Relaxed crystal structures

TaNi3 (P21/m), relaxed in PBE:
{"group": "P2_1/m", "cell": {"a": 4.546, "b": 5.127, "c": 8.653, "beta": 100.83}, "sites": [["Ta", "2e", 0.8874, 0.25, 0.122], ["Ta", "2e", 0.7103, 0.25, 0.6274], ["Ni", "2e", 0.1324, 0.25, 0.8761], ["Ni", "2e", 0.2986, 0.25, 0.3734], ["Ni", "4f", 0.3856, 0.0023, 0.1266], ["Ni", "4f", 0.7946, 0.0012, 0.3767]]}

Ta2Ni5 (C2/m), relaxed in PBE:
{"group": "C2/m", "cell": {"a": 8.382, "b": 3.546, "c": 6.04, "beta": 96.16}, "sites": [["Ta", "4i", 0.4199, 0, 0.2718], ["Ni", "2a", 0, 0, 0], ["Ni", "4i", 0.7094, 0, 0.1369], ["Ni", "4i", 0.1391, 0, 0.4256]]}

TaNi2 (Fddd), relaxed in PBE:
{"group": "Fddd", "origin": 1, "cell": {"a": 7.742, "b": 4.575, "c": 8.998}, "sites": [["Ta", "8a", 0, 0, 0], ["Ni", "16e", 0.3358, 0, 0]]}

Ta4Ni11 (C2/m), relaxed in PBE:
{"group": "C2/m", "cell": {"a": 8.358, "b": 3.599, "c": 13.098, "beta": 107.07}, "sites": [["Ta", "4i", 0.4649, 0, 0.1311], ["Ta", "4i", 0.3878, 0, 0.3912], ["Ni", "2a", 0, 0, 0], ["Ni", "4i", 0.7325, 0, 0.0656], ["Ni", "4i", 0.1977, 0, 0.1972], ["Ni", "4i", 0.9315, 0, 0.2629], ["Ni", "4i", 0.6594, 0, 0.3286], ["Ni", "4i", 0.1288, 0, 0.4647]]}

Ta3Ni5 (P4/mmm), relaxed in PBE:
{"group": "P4/mmm", "cell": {"a": 3.172, "c": 10.83}, "sites": [["Ta", "1a", 0, 0, 0], ["Ta", "2h", 0.5, 0.5, 0.3619], ["Ni", "2h", 0.5, 0.5, 0.1219], ["Ni", "2g", 0, 0, 0.2442], ["Ni", "1b", 0, 0, 0.5]]}

TaNi3 (I4/mmm), relaxed in PBE:
{"group": "I4/mmm", "cell": {"a": 3.638, "c": 15.023}, "sites": [["Ta", "4e", 0, 0, 0.1279], ["Ni", "4e", 0, 0, 0.3818], ["Ni", "4c", 0, 0.5, 0], ["Ni", "4d", 0, 0.5, 0.25]]}
